Relaxed surfaces of ZnCu3Ge4Li8 (P-43m)

Miller indices refer to the conventional cell with roughly a = 5.9 Å. A slab's termination, or an adsorbate's site, needn't be the most stable one. Unless it was free, the lattice is the bulk crystal's, which may come from another functional.

A (111) slab (9 Cu, 12 Ge, 24 Li and 3 Zn atoms), relaxed in r2SCAN+rVV10 with the first 16 atoms held:
48
Lattice="8.3907 0 0 4.1953 7.2665 0 0 0 23.5752" pbc="T T F"
Li 2.098 1.211 10.495
Li 6.293 1.211 10.495
Li 4.195 4.844 10.495
Li 8.391 4.844 10.495
Ge 8.391 2.464 11.337
Ge 6.33 6.034 11.337
Ge 10.452 6.034 11.337
Ge 4.195 2.422 11.397
Zn 0 0 12.208
Cu 4.195 0 12.208
Cu 2.098 3.633 12.208
Cu 6.293 3.633 12.208
Li 8.391 4.844 13.019
Li 2.135 1.233 13.08
Li 6.256 1.233 13.08
Li 4.195 4.801 13.08
Li 0 0 6.793
Li 6.317 3.647 6.871
Li 10.465 3.647 6.871
Li 8.391 7.239 6.871
Ge 2.051 1.184 7.945
Ge 6.34 1.184 7.945
Ge 4.195 4.898 7.945
Ge 8.391 4.844 8
Zn 4.195 2.422 8.547
Cu 8.391 2.429 8.608
Cu 6.299 6.052 8.608
Cu 10.482 6.052 8.608
Li 0 0 9.493
Li 6.305 3.64 9.582
Li 10.477 3.64 9.582
Li 8.391 7.253 9.582
Li 4.195 2.422 14.02
Li 8.391 2.42 14.007
Li 6.291 6.057 14.007
Li 10.49 6.057 14.007
Ge 4.195 0.038 15.123
Ge 2.131 3.614 15.123
Ge 6.26 3.614 15.123
Ge 0 0 15.164
Cu 2.092 1.208 15.462
Cu 6.299 1.208 15.462
Cu 4.195 4.851 15.462
Zn 8.391 4.844 15.561
Li 4.195 2.422 16.594
Li 8.391 2.356 16.609
Li 6.235 6.089 16.609
Li 10.546 6.089 16.609

A (110) slab (9 Cu, 12 Ge, 24 Li and 3 Zn atoms), relaxed in r2SCAN+rVV10 with the first 16 atoms held:
48
Lattice="5.9331 0 0 0 8.3907 0 0 0 24.6655" pbc="T T F"
Ge 1.509 0 11.339
Li 4.424 0 11.34
Li 0 2.098 11.303
Cu 2.967 2.098 11.303
Ge 1.509 4.195 11.266
Li 4.424 4.195 11.265
Li 0 6.293 11.303
Cu 2.967 6.293 11.303
Cu 0 0 13.4
Li 2.967 0 13.4
Li 1.51 2.06 13.4
Ge 4.424 2.061 13.4
Zn 0 4.195 13.4
Li 2.967 4.195 13.4
Li 1.51 6.33 13.4
Ge 4.424 6.33 13.4
Li 0.195 2.098 6.83
Li 0.195 6.293 6.83
Ge 1.633 0 7.046
Li 4.315 0 6.984
Li 4.345 4.195 7.069
Ge 1.594 4.195 7.156
Cu 2.787 2.102 7.35
Cu 2.787 6.289 7.35
Zn 0.035 0 9.104
Ge 4.484 2.136 9.088
Cu 0.001 4.195 9.143
Ge 4.484 6.255 9.088
Li 2.982 0 9.242
Li 3.001 4.195 9.247
Li 1.434 2.14 9.307
Li 1.434 6.251 9.307
Li 4.392 0 15.426
Li 0.028 2.114 15.489
Cu 2.974 2.06 15.491
Li 4.253 4.195 15.531
Li 0.028 6.277 15.489
Cu 2.974 6.33 15.491
Ge 1.575 0 15.571
Ge 1.61 4.195 15.623
Cu 5.794 4.195 17.28
Zn 5.814 0 17.505
Ge 4.484 2.169 17.587
Ge 4.484 6.222 17.587
Li 1.581 2.3 17.656
Li 1.581 6.09 17.656
Li 3.116 0 17.866
Li 3.944 4.195 19.079
